Relaxed structures: Pnnm CuSe2(010) on P63/mmc K3Sb(10-11)

4 cells of CuSe2(010) on 1 of K3Sb(10-11), with [101] along [1-210]; the film is strained by +0.2% and −4.3% in the plane and +3.4% along its normal. The learned potential PET-MAD placed the film on the substrate, for up to three pairs of terminations. DFT then relaxed up to 6 Å on each side of the interface, with the rest of the substrate held and the rest of the film rigid, and the same atoms of each slab alone.

The interface (16 Cu, 30 K, 10 Sb and 32 Se atoms), relaxed in r2SCAN+rVV10:
88
Lattice="6.0301 0 0 -3.015 11.8999 0 0 0 48" pbc="T T F"
K -0.014 7.343 6.529
K 3.014 10.75 6.743
K 3.013 2.53 6.881
Sb -0.003 4.273 7.961
Sb -0.002 10.631 8.461
K 3.011 5.35 9.242
K -0.002 1.24 9.512
K 0.001 7.486 10.28
K 3.011 9.811 10.796
K 3.015 0.331 11.708
K 0 4.295 11.709
Sb 3.015 6.663 12.49
Sb 0 1.095 13.272
K 3.015 3.463 14.052
K 0 7.427 14.054
K 3.015 9.795 14.835
K 3.015 0.254 15.62
K 0 2.623 16.4
K 3.015 6.586 16.402
Sb 0 8.954 17.182
Sb 3.015 3.387 17.964
K 0 5.755 18.745
K 3.015 9.718 18.746
K 3.015 0.187 19.527
K 0 2.546 20.312
K 3.015 4.914 21.093
K 0 8.878 21.094
Sb 3.015 11.246 21.875
Sb 0 5.678 22.657
K 3.015 0.11 23.439
K 3.015 8.046 23.437
K -0.001 2.496 24.288
K 2.929 4.777 24.765
K 2.992 11.309 25.902
K -0.154 6.658 26.279
Sb 3.111 1.726 26.451
Sb 2.793 7.978 26.934
K -0.092 10.439 28.438
K 0.235 1.944 28.58
K 3.643 4.676 28.665
Se -1.83 7.873 29.078
Se 2.691 10.876 30.194
Se 1.162 5.189 30.405
Se 3.555 1.961 30.522
Cu 2.666 8.565 30.867
Se 1.277 0.311 31.37
Cu 1.462 2.902 31.405
Cu 0.618 11.536 31.379
Cu -0.931 5.615 31.535
Se 0.43 9.149 31.579
Se 2.846 6.351 31.73
Se 5.114 3.194 31.841
Se 3.634 9.28 33.48
Se 4.351 0.321 33.653
Se 2.109 3.341 33.698
Se -0.151 6.349 33.661
Cu -0.069 8.773 34.078
Cu 4.391 2.729 34.389
Cu 2.145 5.767 34.352
Cu -2.431 11.602 34.4
Se 0.642 2.106 35.045
Se 2.176 8.193 34.959
Se -0.135 11.037 35.03
Se 4.41 5.152 35.065
Se 3.66 2.153 36.834
Se 1.399 5.128 36.834
Se -0.863 8.103 36.834
Se 2.906 11.078 36.834
Cu 1.373 2.732 37.563
Cu -0.889 5.707 37.563
Cu 2.88 8.682 37.563
Cu 0.619 11.657 37.563
Se 1.34 0.336 38.243
Se 5.109 3.311 38.243
Se 2.848 6.286 38.243
Se 0.586 9.261 38.243
Se 4.321 0.3 40.159
Se 2.059 3.275 40.159
Se -0.202 6.25 40.159
Se 3.567 9.225 40.159
Cu 4.435 2.764 40.585
Cu 2.174 5.739 40.585
Cu -0.087 8.713 40.585
Cu -2.349 11.688 40.585
Se 0.573 2.091 41.516
Se 4.341 5.066 41.516
Se 2.08 8.041 41.516
Se -0.181 11.016 41.516

The strained slab of Pnnm CuSe2(010) alone (16 Cu and 32 Se atoms), relaxed in r2SCAN+rVV10:
48
Lattice="6.0301 0 0 -3.015 11.8999 0 0 0 25.6" pbc="T T F"
Se 3.592 2.111 7.225
Se 1.331 5.086 7.226
Se -0.931 8.061 7.225
Se 2.838 11.036 7.225
Cu 1.43 2.796 8.157
Cu -0.831 5.772 8.158
Cu 2.938 8.746 8.158
Cu 0.676 11.721 8.157
Se 1.331 0.352 8.55
Se 0.577 9.277 8.549
Se 5.1 3.328 8.551
Se 2.839 6.302 8.551
Se 4.377 0.382 10.495
Se 2.116 3.357 10.495
Se -0.145 6.333 10.495
Se 3.623 9.307 10.495
Cu 4.404 2.773 11.198
Cu 2.143 5.748 11.199
Cu -0.119 8.723 11.2
Cu -2.381 11.698 11.202
Se 0.663 2.183 11.898
Se 4.432 5.158 11.898
Se 2.171 8.133 11.897
Se -0.09 11.108 11.897
Se 3.679 2.183 13.679
Se 1.418 5.158 13.679
Se -0.844 8.133 13.679
Se 2.925 11.108 13.679
Cu 1.392 2.762 14.408
Cu -0.87 5.737 14.408
Cu 2.899 8.712 14.408
Cu 0.638 11.687 14.408
Se 1.359 0.366 15.088
Se 5.128 3.341 15.088
Se 2.867 6.316 15.088
Se 0.606 9.291 15.088
Se 4.34 0.329 17.004
Se 2.078 3.304 17.004
Se -0.183 6.279 17.004
Se 3.586 9.254 17.004
Cu 4.454 2.793 17.431
Cu 2.193 5.768 17.431
Cu -0.068 8.743 17.431
Cu -2.329 11.718 17.431
Se 0.592 2.121 18.362
Se 4.36 5.096 18.362
Se 2.099 8.071 18.362
Se -0.162 11.046 18.362
